Relaxed surfaces of P4S5 (P21/m)

Miller indices refer to the conventional cell with roughly a = 6.4 Å, b = 11.0 Å, c = 6.6 Å, beta = 115.7°. A slab's termination, or an adsorbate's site, needn't be the most stable one. Unless it was free, the lattice is the bulk crystal's, which may come from another functional.

A (010) slab (8 P and 10 S atoms), relaxed in r2SCAN+rVV10:
18
Lattice="6.3746 0 0 -2.8782 5.9532 0 0 0 22.2731" pbc="T T F"
S -0.052 2.986 6.811
S 2.304 5.387 6.797
P 0.251 5.042 7.205
P 0.842 1.956 8.432
P 3.363 4.538 8.422
S 2.913 2.451 8.455
P 0.218 5.077 9.521
S -0.08 3.04 9.995
S 2.253 5.452 9.98
S 1.243 0.502 12.293
S 3.576 2.913 12.278
P 3.278 0.876 12.752
S 0.584 3.502 13.818
P 2.654 3.997 13.841
P 0.133 1.415 13.851
P 3.245 0.912 15.068
S 1.193 0.566 15.476
S 3.549 2.967 15.462

A (11-1) slab (24 P and 30 S atoms), relaxed in r2SCAN+rVV10:
54
Lattice="6.904 0 0 -3.2283 12.2047 0 0 0 28.1391" pbc="T T F"
S 0.127 5.675 6.908
P 5.001 5.35 7.477
P 1.177 9.869 7.644
S 4.796 3.272 7.862
S -0.741 9.147 8.134
P 1.607 4.911 8.224
S 1.165 2.867 8.563
P 1.198 11.909 8.746
S 2.533 8.738 8.812
P 6.144 2.849 9.442
S 4.791 6.017 9.481
S -0.706 11.939 9.645
P -1.167 9.913 10.061
S 1.155 5.611 10.168
S 2.565 11.534 10.317
P -0.762 4.844 10.616
P 2.345 9.477 10.796
S 0.315 9.18 11.401
S 3.318 2.936 11.677
P 1.289 2.627 12.283
P 4.47 7.33 12.691
S 1.09 0.592 12.847
P 4.797 2.278 13.054
S 2.564 6.589 13.207
S 4.358 0.269 13.564
P -2.446 9.415 13.688
S -1.068 6.273 13.915
S 1.068 3.456 14.224
P 2.446 0.314 14.451
S 2.546 9.46 14.575
S 4.34 3.14 14.933
P 2.107 7.451 15.085
S -1.09 9.137 15.292
P 2.434 2.399 15.448
P -1.289 7.102 15.856
S 3.586 6.793 16.462
S 6.589 0.549 16.738
P 4.559 0.252 17.343
P 0.762 4.885 17.523
S 1.111 10.4 17.822
S 5.749 4.118 17.971
P -2.061 12.021 18.078
S -2.522 9.995 18.494
S 2.113 3.712 18.658
P 0.76 6.881 18.697
S 4.371 0.991 19.327
P 2.478 10.025 19.393
S -1.165 6.862 19.576
P 5.297 4.818 19.915
S 0.741 0.582 20.005
S 2.107 6.457 20.277
P 2.498 12.065 20.495
P 1.903 4.379 20.662
S -0.127 4.054 21.231

A (12-1) slab (24 P and 30 S atoms), relaxed in r2SCAN+rVV10:
54
Lattice="6.904 0 0 0.4474 15.4789 0 0 0 26.3873" pbc="T T F"
P 4.765 13.983 6.881
S 2.827 13.26 7.293
S 6.086 12.716 7.948
P 4.375 0.445 8.161
S 0.203 6.885 8.511
S 4.879 4.299 8.751
P 5.083 6.404 8.975
S 2.465 0.427 9.051
S 1.254 3.713 9.276
P 2.409 13.862 9.282
P 1.694 5.768 9.532
S 6.163 15.377 9.7
P 5.906 13.292 9.976
P 6.239 3.44 10.125
S 3.869 12.969 10.544
P 1.123 10.742 10.678
S 6.119 9.84 10.789
S 4.884 6.453 11.089
S 2.478 9.271 11.364
S 1.262 5.872 11.596
P 6.25 5.012 11.826
S 3.479 2.933 12.53
P 1.061 12.204 12.473
S 1.269 0.301 12.561
P 5.625 9.8 12.85
P 1.45 2.386 12.913
S 4.989 15.222 13.125
S 6.038 11.832 13.262
P 4.955 1.775 13.537
P 2.225 9.189 13.475
S 2.406 11.274 13.826
S 7.101 8.642 13.858
P 3.062 14.85 13.914
P 4.329 6.563 14.562
S 2.413 5.703 14.791
S 1.197 2.304 15.023
S 5.696 5.122 15.298
S 4.461 1.735 15.598
P 2.553 0.833 15.709
S 7.158 14.085 15.843
P 4.341 8.136 16.262
P 5.121 13.762 16.412
S 4.864 11.677 16.688
P 1.982 5.807 16.856
S 2.421 7.862 17.111
P 1.714 13.192 17.105
S 1.211 11.148 17.336
P 5.497 5.171 17.412
S 5.7 7.276 17.637
S 3.472 4.69 17.877
P 6.205 11.13 18.227
S 4.941 14.338 18.439
S 1.296 13.794 19.095
P 6.262 13.07 19.506

A (10-1) slab (24 P and 30 S atoms), relaxed in r2SCAN+rVV10:
54
Lattice="6.904 0 0 0 10.8968 0 0 0 29.4149" pbc="T T F"
P 4.467 7.012 6.734
P 4.467 9.333 6.734
S 2.554 6.582 7.507
S 2.554 9.764 7.507
S 3.284 2.724 7.977
S 5.823 6.588 8.3
S 5.823 9.757 8.3
P 1.257 2.724 8.646
P 2.105 8.173 8.832
P 4.772 2.724 9.493
P 5.613 8.173 9.699
S 1.054 1.133 10.039
S 1.054 4.315 10.039
S 3.582 8.173 10.367
S 4.328 1.133 10.816
S 4.328 4.315 10.816
P 2.416 1.568 11.601
P 2.416 3.88 11.601
P 0.804 7.017 12.307
P 0.804 9.328 12.307
S 5.797 6.582 13.088
S 5.797 9.763 13.088
S 6.537 2.724 13.473
S 2.158 6.581 13.878
S 2.158 9.764 13.878
P 4.507 2.724 14.15
P 5.347 8.173 14.412
P 1.11 2.724 15.003
P 1.949 8.173 15.265
S 4.299 1.132 15.537
S 4.299 4.316 15.537
S 6.824 8.173 15.941
S 0.66 1.133 16.327
S 0.66 4.315 16.327
P 5.653 1.569 17.107
P 5.653 3.88 17.107
P 4.04 7.017 17.813
P 4.04 9.329 17.813
S 2.128 6.582 18.599
S 2.128 9.764 18.599
S 2.875 2.724 19.048
S 5.402 6.582 19.376
S 5.402 9.764 19.376
P 0.844 2.724 19.716
P 1.685 8.173 19.922
P 4.352 2.724 20.583
P 5.2 8.173 20.769
S 0.634 1.14 21.115
S 0.634 4.309 21.115
S 3.173 8.173 21.438
S 3.902 1.133 21.908
S 3.902 4.315 21.908
P 1.99 1.563 22.681
P 1.99 3.885 22.681

A (001) slab (16 P and 20 S atoms), relaxed in r2SCAN+rVV10:
36
Lattice="6.3746 0 0 0 10.8968 0 0 0 24.5417" pbc="T T F"
S 4.136 6.589 6.805
S 4.136 9.757 6.805
P 6.183 7.012 7.169
P 6.183 9.334 7.169
P 3.056 8.173 7.7
P 3.728 2.724 8.293
S 5.793 2.724 8.803
S 0.094 6.581 9.215
S 0.094 9.764 9.215
S 2.815 1.133 9.35
S 2.815 4.315 9.35
S 3.486 8.173 9.791
P 5.562 8.173 10.275
P 6.219 2.724 10.891
P 3.088 1.569 11.396
P 3.088 3.879 11.396
S 5.128 1.133 11.777
S 5.128 4.316 11.777
S 1.247 6.581 12.765
S 1.247 9.764 12.765
P 3.286 7.018 13.145
P 3.286 9.328 13.145
P 0.156 8.173 13.651
P 0.812 2.724 14.267
S 2.889 2.724 14.751
S 3.56 6.582 15.192
S 3.56 9.764 15.192
S 6.281 1.133 15.326
S 6.281 4.316 15.326
S 0.581 8.173 15.739
P 2.647 8.173 16.249
P 3.319 2.724 16.842
P 0.192 1.563 17.373
P 0.192 3.885 17.373
S 2.239 1.14 17.737
S 2.239 4.308 17.737

A (021) slab (24 P and 30 S atoms), relaxed in r2SCAN+rVV10:
54
Lattice="6.3746 0 0 0.6182 16.1401 0 0 0 27.3674" pbc="T T F"
S 4.031 2.796 6.864
P 6.089 2.734 7.379
S 6.28 12.415 8.496
P 2.992 2.233 8.615
S 6.409 4.452 8.564
S 4.091 0.478 9.046
P 6.13 1.056 8.975
P 0.812 10.57 9.016
S 2.881 10.939 9.348
S 3.445 3.672 10.126
S 2.253 14.236 10.059
P 6.581 13.689 10.155
P 5.524 4.023 10.442
P 3.322 12.521 10.706
S 6.44 2.143 10.759
S 1.24 6.966 10.867
S 6.278 10.347 10.912
P 3.286 6.969 11.431
P 6.565 12.185 11.911
S 2.8 0.714 12.518
S 3.558 8.775 12.489
S 2.229 12.175 12.49
P 6.528 6.561 12.642
P 4.338 15.009 12.988
S 1.254 4.843 13.228
P 3.292 5.419 13.154
S 6.407 15.387 13.321
S 0.586 8.11 14.046
S 5.121 2.514 14.139
P 3.083 1.938 14.214
P 2.655 8.488 14.379
P 6.221 0.796 14.725
S 3.575 6.643 14.85
S 4.764 11.322 14.877
S 3.435 14.722 14.879
P 6.802 11.312 15.457
P 3.089 0.388 15.937
S 5.135 0.391 16.5
S 0.715 13.15 16.455
S 6.31 5.214 16.609
P 3.67 10.976 16.662
P 0.851 3.334 16.925
S 2.929 3.685 17.242
P 0.412 9.808 17.213
S 4.74 9.261 17.308
S 4.112 12.558 18.019
S 2.284 6.879 18.322
P 0.244 6.301 18.393
P 6.181 12.927 18.351
S 6.34 2.905 18.803
P 3.382 5.124 18.753
S 0.713 11.082 18.871
P 0.286 4.623 19.988
S 2.344 4.561 20.503

A (011) slab (24 P and 30 S atoms), relaxed in r2SCAN+rVV10:
54
Lattice="6.3746 0 0 -2.8782 12.417 0 0 0 28.4631" pbc="T T F"
P 3.694 0.383 6.876
S 2.794 2.3 6.971
S 5.764 0.62 7.306
S 1.244 8.874 7.388
P 3.288 8.678 7.917
S -0.094 11.986 8.602
S 1.253 6.049 8.833
P 3.102 2.977 8.948
P 0.164 7.862 8.903
S 5.151 3.518 9.031
P 3.296 6.609 8.96
P -0.162 1.682 9.099
S 3.56 9.978 9.557
P 3.077 0.994 10.132
S 5.115 0.787 10.677
S 0.585 8.801 10.774
S 3.579 7.133 10.984
P 2.657 9.026 11.216
P 0.851 3.323 12.04
S -0.065 5.225 12.181
S 2.918 3.576 12.483
S -1.643 11.637 12.613
P 0.399 11.444 13.155
S -0.063 2.447 13.738
P 0.214 5.844 14.179
S -1.633 8.855 14.16
P 3.643 10.671 14.155
P 3.35 4.6 14.308
S 2.251 6.416 14.303
P 0.404 9.428 14.284
S 3.56 0.407 14.725
P 0.219 3.827 15.308
S 2.261 3.635 15.85
S -2.299 11.695 15.98
S 0.684 10.046 16.282
P -0.233 11.948 16.423
P 4.336 6.246 17.247
S 3.413 8.138 17.48
S 0.033 6.47 17.689
S 4.756 2.067 17.786
P 0.419 1.86 18.331
S 3.433 5.293 18.906
P 3.659 1.172 19.364
S 1.841 11.753 19.432
P 3.697 8.662 19.503
P -2.484 12.294 19.515
P 0.454 7.409 19.56
S -0.635 9.222 19.63
S 0.713 3.285 19.861
P 3.705 6.593 20.546
S -0.625 6.397 21.075
S 4.107 2.234 21.157
S 0.703 0.554 21.492
P -0.197 2.471 21.587

A (34-2) slab (56 P and 70 S atoms), relaxed in r2SCAN+rVV10:
126
Lattice="15.8625 0 0 -6.5994 15.8141 0 0 0 27.1501" pbc="T T F"
S 13.089 5.098 6.913
P -1.837 7.015 6.912
S -3.371 8.475 6.884
P 4.032 7.331 7.218
S 4.854 9.275 7.223
S 10.238 6.409 8.29
P 11.613 4.804 8.412
P 5.634 6.14 8.4
S 8.278 3.375 8.537
P 9.728 1.822 8.593
S 2.432 7.397 8.6
S 2.056 15.794 8.566
S 0.525 4.058 8.694
P 11.367 8.164 8.65
P -0.173 2.067 8.768
S 7.043 7.642 8.845
S -1.146 7.382 8.876
P 5.939 9.438 9.034
S 5.85 1.464 9.878
S 13.956 2.102 9.977
P 0.517 15.584 10.014
P -2.873 7.369 10.102
S -2.792 14.192 10.129
P 1.363 1.085 10.201
S 4.635 5.771 10.226
S -2.44 10.794 10.163
P -1.352 12.631 10.169
S 5.393 14.71 10.19
P 7.097 3.126 10.275
S 12.466 5.332 10.274
P 4.721 12.719 10.379
P 3.336 7.421 10.517
S 10.385 2.152 10.584
P 1.397 4.428 10.586
S 4.552 9.176 10.634
S 2.628 2.702 10.656
S 10.646 12.296 11.5
S 2.947 12.813 11.526
P -3.963 10.594 11.634
P 8.628 2.222 11.763
S 8.557 9.144 11.78
S 0.854 9.689 11.847
S 7.954 0.224 11.9
S 0.198 0.773 11.941
S 9.032 5.728 11.941
P 10.027 7.615 11.853
P 6.232 11.873 11.924
P -3.954 13.951 11.883
P 14.646 2.354 11.975
S -0.126 4.19 12.053
P 0.252 7.686 12.118
P 6.18 15.232 12.086
S -0.668 12.959 12.154
S 7.445 13.546 12.312
S 6.237 7.187 13.235
S -1.476 7.785 13.342
P -2.412 13.043 13.351
S 4.253 4.171 13.514
P 7.547 5.542 13.454
S -3.088 11.048 13.503
P 3.57 13.197 13.524
S 4.623 15.058 13.521
S 4.64 0.756 13.629
P 5.693 2.618 13.627
S 12.351 4.766 13.647
P 1.848 6.9 13.599
P 7.415 8.914 13.552
S 5.01 11.643 13.636
P 1.716 10.272 13.696
P 11.675 2.771 13.799
S 10.739 8.029 13.808
S 3.026 8.627 13.915
S 1.818 2.268 14.838
S 9.931 2.855 14.996
P 9.011 8.128 15.032
P 3.083 0.582 15.064
S 9.389 11.624 15.097
P 3.031 3.941 15.227
S 0.231 10.086 15.209
P -5.383 13.46 15.175
S 9.065 15.041 15.209
P 13.217 1.863 15.268
S 8.409 6.125 15.303
P -0.763 8.199 15.297
S 1.309 15.59 15.25
S 0.707 6.67 15.37
P 0.635 13.592 15.388
P 13.226 5.22 15.516
S 6.316 3.001 15.624
S -1.383 3.518 15.65
S 4.711 6.638 16.516
S 6.635 13.113 16.494
P 5.927 8.393 16.633
P 7.866 11.386 16.564
S -1.122 13.662 16.566
P 4.542 3.095 16.771
S 4.628 10.044 16.924
S -3.203 10.482 16.876
P 2.166 12.688 16.875
P 7.9 14.729 16.949
S 3.871 1.104 16.96
S 12.055 1.622 17.021
P 10.615 3.183 16.981
S 11.703 5.02 16.987
P 12.136 8.445 17.048
P 8.746 0.23 17.136
S -4.693 13.712 17.173
S 3.413 14.35 17.272
P 3.324 6.376 18.116
S 2.22 8.172 18.305
S 10.409 8.432 18.274
P 9.436 13.747 18.382
P -2.104 7.65 18.5
S 6.831 8.417 18.55
S 8.738 11.757 18.456
S 7.208 0.02 18.584
S 0.985 12.44 18.614
P -0.465 13.992 18.558
P -2.35 11.01 18.738
P 3.629 9.675 18.751
S -0.975 9.405 18.86
S 4.409 6.539 19.927
P 5.231 8.484 19.932
P 11.101 8.799 20.238
S -3.826 10.717 20.238
S 12.634 7.339 20.266

A (10-2) slab (32 P and 40 S atoms), relaxed in r2SCAN+rVV10:
72
Lattice="11.5272 0 0 0 10.8968 0 0 0 28.8564" pbc="T T F"
S 7.709 2.724 6.758
P 9.759 2.724 7.334
P 6.288 2.724 8.341
P 2.051 7.011 8.514
P 2.051 9.334 8.514
S 10.03 1.135 8.703
S 10.03 4.314 8.703
S 4.014 6.589 9.184
S 4.014 9.756 9.184
S 6.802 1.129 9.646
S 6.802 4.32 9.646
S 1.716 2.724 10.097
S 0.8 6.584 10.152
S 0.8 9.762 10.152
P 8.755 1.567 10.338
P 8.755 3.881 10.338
P 4.529 8.173 10.495
P 3.742 2.724 10.732
P 1.081 8.173 11.524
P 0.266 2.724 11.659
P 7.64 7.016 11.835
P 7.64 9.33 11.835
S 3.985 1.133 12.107
S 3.985 4.315 12.107
S 3.128 8.173 12.11
S 9.571 6.582 12.592
S 9.571 9.763 12.592
S 0.741 1.134 12.984
S 0.741 4.314 12.984
S 7.202 2.724 13.391
S 6.319 6.583 13.419
S 6.319 9.762 13.419
P 2.683 1.567 13.71
P 2.683 3.881 13.71
P 10.038 8.173 13.917
P 9.224 2.724 14.055
P 6.543 8.173 14.802
P 5.729 2.724 14.939
P 1.556 7.016 15.146
P 1.556 9.329 15.146
S 9.447 1.135 15.438
S 9.447 4.314 15.438
S 8.564 8.173 15.466
S 3.498 6.583 15.873
S 3.498 9.763 15.873
S 6.196 1.134 16.264
S 6.196 4.315 16.264
S 1.111 2.724 16.746
S 0.254 6.581 16.75
S 0.254 9.764 16.75
P 8.126 1.567 17.021
P 8.126 3.881 17.021
P 3.973 8.173 17.197
P 3.158 2.724 17.333
P 0.497 8.173 18.124
P 11.238 2.724 18.361
P 7.011 7.016 18.518
P 7.011 9.33 18.518
S 3.439 1.135 18.704
S 3.439 4.313 18.704
S 2.523 8.173 18.759
S 8.964 6.577 19.21
S 8.964 9.768 19.21
S 0.225 1.141 19.673
S 0.225 4.308 19.673
S 5.736 6.583 20.154
S 5.736 9.762 20.154
P 2.189 1.562 20.342
P 2.189 3.886 20.342
P 9.478 8.173 20.515
P 6.007 8.173 21.522
S 8.057 8.173 22.098

A (10-4) slab (64 P and 80 S atoms), relaxed in r2SCAN+rVV10:
144
Lattice="10.8968 0 0 0 23.3904 0 0 0 28.2119" pbc="T T F"
P 2.724 7.51 6.789
S 2.724 9.639 6.796
P 7.01 3.437 6.858
P 9.336 3.437 6.858
S 6.589 1.367 7.006
S 9.757 1.367 7.006
S 1.135 6.875 8.033
S 4.313 6.875 8.033
P 8.173 0.543 8.14
P 7.012 20.68 8.426
P 9.333 20.68 8.426
P 2.724 1.291 8.531
S 2.724 3.417 8.482
S 6.589 18.607 8.582
S 9.756 18.607 8.582
P 2.724 10.576 8.706
S 6.584 4.231 8.761
S 9.761 4.231 8.761
P 8.173 17.785 9.719
S 1.133 0.691 9.791
S 4.315 0.691 9.791
S 1.129 9.724 9.822
S 4.319 9.724 9.822
P 8.173 3.609 10.016
P 1.568 7.657 9.953
P 3.88 7.657 9.953
P 7.013 14.561 9.993
P 9.332 14.561 9.993
S 8.173 1.482 10.06
S 6.589 12.487 10.117
S 9.756 12.487 10.117
P 2.724 18.562 10.109
S 2.724 20.688 10.088
S 6.582 21.462 10.338
S 9.763 21.462 10.338
P 2.724 4.376 10.384
P 8.173 11.638 11.241
S 1.134 17.941 11.36
S 4.314 17.941 11.36
S 1.135 3.555 11.531
S 4.314 3.555 11.531
S 8.173 18.719 11.637
P 8.173 20.85 11.591
P 1.569 1.489 11.696
P 3.879 1.489 11.696
P 7.016 8.309 11.681
P 9.329 8.309 11.681
P 2.724 12.373 11.696
S 2.724 14.496 11.666
S 6.582 6.242 11.86
S 9.763 6.242 11.86
S 6.582 15.314 11.917
S 9.764 15.314 11.917
P 2.724 21.62 12.006
S 1.134 11.745 12.945
S 4.315 11.745 12.945
P 8.173 5.419 13.001
S 1.133 20.784 13.136
S 4.315 20.784 13.136
S 8.173 12.548 13.172
P 8.173 14.68 13.159
S 2.724 8.292 13.311
P 1.569 18.714 13.275
P 3.88 18.714 13.275
P 7.016 2.152 13.361
P 9.329 2.152 13.361
P 2.724 6.165 13.376
S 6.581 0.082 13.504
S 9.764 0.082 13.504
S 6.583 9.13 13.574
S 9.762 9.13 13.574
P 2.724 15.441 13.579
S 1.135 5.559 14.638
S 4.314 5.559 14.638
P 8.173 22.639 14.633
S 1.132 14.607 14.707
S 4.316 14.607 14.707
P 8.173 8.524 14.836
S 8.173 6.397 14.901
P 1.567 12.537 14.851
P 3.881 12.537 14.851
P 7.017 19.366 14.937
P 9.328 19.366 14.937
S 2.724 2.141 15.04
P 2.724 0.01 15.053
S 6.582 17.295 15.076
S 9.764 17.295 15.076
P 2.724 9.27 15.211
S 6.582 2.944 15.267
S 9.763 2.944 15.267
P 8.173 16.46 16.206
S 1.133 22.766 16.295
S 4.315 22.766 16.295
S 1.134 8.447 16.351
S 4.315 8.447 16.351
S 8.173 0.193 16.546
P 8.173 2.316 16.516
P 1.568 6.381 16.53
P 3.881 6.381 16.53
P 7.018 13.201 16.516
P 9.328 13.201 16.516
P 2.724 17.23 16.621
S 2.724 19.36 16.575
S 6.583 11.134 16.681
S 9.762 11.134 16.681
S 6.582 20.139 16.852
S 9.763 20.139 16.852
P 2.724 3.051 16.971
P 8.173 10.313 17.828
S 1.133 16.618 17.873
S 4.315 16.618 17.873
S 1.14 2.202 18.095
S 4.308 2.202 18.095
S 8.173 17.392 18.124
P 8.173 19.518 18.103
P 1.565 0.129 18.219
P 3.884 0.129 18.219
P 2.724 11.08 18.196
S 2.724 13.207 18.152
P 7.017 7.033 18.259
P 9.328 7.033 18.259
S 6.578 4.965 18.39
S 9.767 4.965 18.39
S 6.582 13.999 18.421
S 9.763 13.999 18.421
P 2.724 20.294 18.493
P 8.173 4.113 19.506
S 1.136 10.458 19.451
S 4.313 10.458 19.451
S 1.14 19.472 19.63
S 4.308 19.472 19.63
S 8.173 11.272 19.73
P 8.173 13.399 19.681
P 1.563 17.4 19.786
P 3.885 17.4 19.786
P 2.724 14.147 20.072
S 6.583 7.814 20.179
S 9.762 7.814 20.179
S 1.14 13.322 21.206
S 4.308 13.322 21.206
S 8.173 5.051 21.416
P 8.173 7.179 21.422
P 1.561 11.252 21.354
P 3.887 11.252 21.354

A (120) slab (24 P and 30 S atoms), relaxed in r2SCAN+rVV10:
54
Lattice="6.6124 0 0 -1.0631 15.8268 0 0 0 26.0856" pbc="T T F"
S 5.459 0.338 6.827
S 5.558 8.078 6.89
P 0.147 9.649 7.649
P -0.495 15.556 7.889
P 4.17 1.207 8.263
P 4.995 6.916 8.567
S 1.846 8.758 8.589
S 5.534 13.827 8.956
S 5.587 2.508 9.144
S 0.126 5.841 9.106
S 5.444 10.278 9.181
P 0.656 1.316 9.577
S 2.641 15.528 9.699
P 1.409 7.25 10.026
P 4.911 8.521 10.238
P 4.322 14.522 10.554
S 1.726 11.964 10.736
S 2.752 3.988 10.839
S 0.105 0.179 11.273
S 0.004 8.05 11.389
P 4.006 5.508 11.622
P 3.415 11.427 11.882
P 0.345 12.785 12.117
P 2.172 2.821 12.513
S 5.677 4.556 12.552
S 2.846 9.67 12.919
S 3.879 1.69 13.02
S 1.671 14.137 13.066
S 2.703 6.157 13.167
S -0.127 11.271 13.534
P 3.377 13.006 13.573
P 5.204 3.042 13.969
P 2.135 4.399 14.204
P 1.543 10.319 14.464
S 5.545 7.776 14.696
S 5.444 15.648 14.813
S 2.798 11.839 15.246
S 3.823 3.862 15.35
P 1.228 1.305 15.531
P 0.638 7.306 15.848
P 4.14 8.577 16.059
S 2.908 0.299 16.386
P 4.894 14.511 16.509
S 0.105 5.548 16.904
S -0.037 13.318 16.942
S 5.424 9.986 16.98
S 0.015 2 17.13
S 3.703 7.069 17.497
P 0.554 8.911 17.518
P 1.38 14.62 17.822
P 6.045 0.271 18.197
P 5.403 6.178 18.437
S -0.009 7.749 19.195
S 0.091 15.489 19.259

A (100) slab (24 P and 30 S atoms), relaxed in r2SCAN+rVV10:
54
Lattice="6.6124 0 0 0 10.8968 0 0 0 29.3703" pbc="T T F"
P 3.989 2.724 6.797
S 5.619 6.581 7.321
S 5.619 9.764 7.321
S 2.719 1.133 7.375
S 2.719 4.315 7.375
P 4.258 8.173 7.65
S 5.666 2.724 8.126
P 0.691 7.017 8.509
P 0.691 9.328 8.509
P 2.143 1.567 9.369
P 2.143 3.882 9.369
S 3.774 8.173 9.726
P 5.197 2.724 10.201
S 3.843 1.131 10.542
S 3.843 4.317 10.542
S 0.109 6.581 10.494
S 0.109 9.764 10.494
P 5.44 8.173 11.066
P 1.176 2.724 12.549
S 2.761 6.58 13.071
S 2.761 9.765 13.071
S 6.52 1.134 13.152
S 6.52 4.315 13.152
P 1.413 8.173 13.436
S 2.87 2.724 13.855
P 4.477 7.017 14.217
P 4.477 9.328 14.217
P 5.973 1.569 15.153
P 5.973 3.88 15.153
S 0.968 8.173 15.515
P 2.425 2.724 15.935
S 3.93 6.582 16.218
S 3.93 9.763 16.218
S 1.077 1.132 16.299
S 1.077 4.317 16.299
P 2.662 8.173 16.821
P 5.011 2.724 18.304
S 6.607 6.58 18.828
S 6.607 9.766 18.828
S 3.729 1.133 18.876
S 3.729 4.316 18.876
P 5.253 8.173 19.169
S 0.064 2.724 19.644
P 1.694 7.015 20.001
P 1.694 9.33 20.001
P 3.147 1.568 20.862
P 3.147 3.88 20.862
S 4.784 8.173 21.244
P 6.193 2.724 21.72
S 4.831 1.133 22.049
S 4.831 4.316 22.049
S 1.119 6.582 21.995
S 1.119 9.764 21.995
P 6.461 8.173 22.573

A (110) slab (24 P and 30 S atoms), relaxed in r2SCAN+rVV10:
54
Lattice="6.6124 0 0 2.7747 12.3158 0 0 0 30.6886" pbc="T T F"
S 8.283 10.701 6.802
P 7.01 11.981 7.908
P 3.393 10.423 7.997
S 5.673 1.158 8.349
P 0.724 0.127 9.126
S 2.734 3.094 9.437
S 2.8 9.101 9.536
P 3.972 4.795 9.689
S 6.536 10.979 9.731
S 5.665 4.188 10.847
P 8.207 10.255 10.848
S 2.679 5.88 10.967
S 2.933 11.881 11.085
P 2.172 2.505 11.395
S 5.575 7.913 11.872
S 3.891 1.595 12.216
P 2.137 4.533 12.509
P 5.219 3.182 12.668
P 4.206 9.145 12.92
P 7.269 7.769 13.121
S 5.542 10.729 13.362
S 3.848 4.391 13.737
P 7.252 9.816 14.191
S 6.536 0.371 14.528
P 1.191 2.057 14.747
S 6.7 6.453 14.682
S 3.743 8.183 14.761
S 2.87 1.458 15.927
P 5.421 7.585 15.941
S 6.525 3.188 16.007
S 6.689 9.271 16.161
P 8.747 12.141 16.497
S 2.764 5.25 16.952
S 3.845 11.228 17.327
P 5.956 1.873 17.567
P 2.406 0.497 17.768
P 8.006 6.459 18.02
P 4.475 5.108 18.18
S 2.721 8.046 18.473
S 1.038 1.729 18.816
P 4.441 7.137 19.293
S 6.454 10.076 19.603
S 3.933 3.761 19.721
S 7.56 5.453 19.841
P 7.793 11.702 19.84
P 2.64 4.847 20.999
S 2.851 10.978 20.957
S 3.812 0.54 21.153
S 3.878 6.548 21.251
P 5.888 9.515 21.563
S 7.552 8.484 22.34
P 5.994 11.534 22.692
P 2.377 9.977 22.781
S 7.717 11.257 23.886

A (101) slab (32 P and 40 S atoms), relaxed in r2SCAN+rVV10:
72
Lattice="11.0025 0 0 0 10.8968 0 0 0 28.688" pbc="T T F"
S 9.855 1.14 6.833
S 9.855 4.308 6.833
P 0.254 2.724 6.959
P 0.145 8.173 7.847
P 8.361 1.565 8.273
P 8.361 3.883 8.273
S 1.483 6.582 8.266
S 1.483 9.763 8.266
S 1.055 2.724 8.938
S 9.661 8.173 9.368
S 9.27 1.133 10.133
S 9.27 4.316 10.133
S 4.642 1.132 10.224
S 4.642 4.317 10.224
P 2.304 7.016 10.156
P 2.304 9.329 10.156
P 6.017 2.724 10.417
P 10.612 2.724 10.507
P 5.717 8.173 11.274
P 10.389 8.173 11.373
P 3.102 1.567 11.62
P 3.102 3.881 11.62
S 0.778 6.58 11.554
S 0.778 9.765 11.554
S 7.054 6.582 11.674
S 7.054 9.764 11.674
S 6.76 2.724 12.422
S 4.251 8.173 12.824
S 3.933 1.131 13.508
S 3.933 4.318 13.508
P 7.934 7.018 13.542
P 7.934 9.327 13.542
S 10.221 1.134 13.725
S 10.221 4.315 13.725
P 0.617 2.724 13.872
P 5.265 2.724 13.931
P 0.376 8.173 14.757
P 5.025 8.173 14.816
S 6.423 6.582 14.963
S 6.423 9.763 14.963
P 8.71 1.57 15.146
P 8.71 3.879 15.146
S 1.709 6.579 15.18
S 1.709 9.766 15.18
S 1.391 2.724 15.864
S 9.884 8.173 16.266
S 9.591 1.133 17.014
S 9.591 4.315 17.014
S 4.864 1.132 17.134
S 4.864 4.317 17.134
P 2.54 7.016 17.068
P 2.54 9.33 17.068
P 6.255 2.724 17.315
P 10.927 2.724 17.414
P 6.032 8.173 18.181
P 10.627 8.173 18.271
P 3.337 1.568 18.532
P 3.337 3.881 18.532
S 1 6.58 18.464
S 1 9.765 18.464
S 7.374 6.581 18.555
S 7.374 9.764 18.555
S 6.983 2.724 19.32
S 4.586 8.173 19.75
S 4.158 1.134 20.422
S 4.158 4.315 20.422
P 8.283 7.013 20.415
P 8.283 9.332 20.415
P 5.497 2.724 20.841
P 5.387 8.173 21.729
S 6.789 6.588 21.855
S 6.789 9.757 21.855
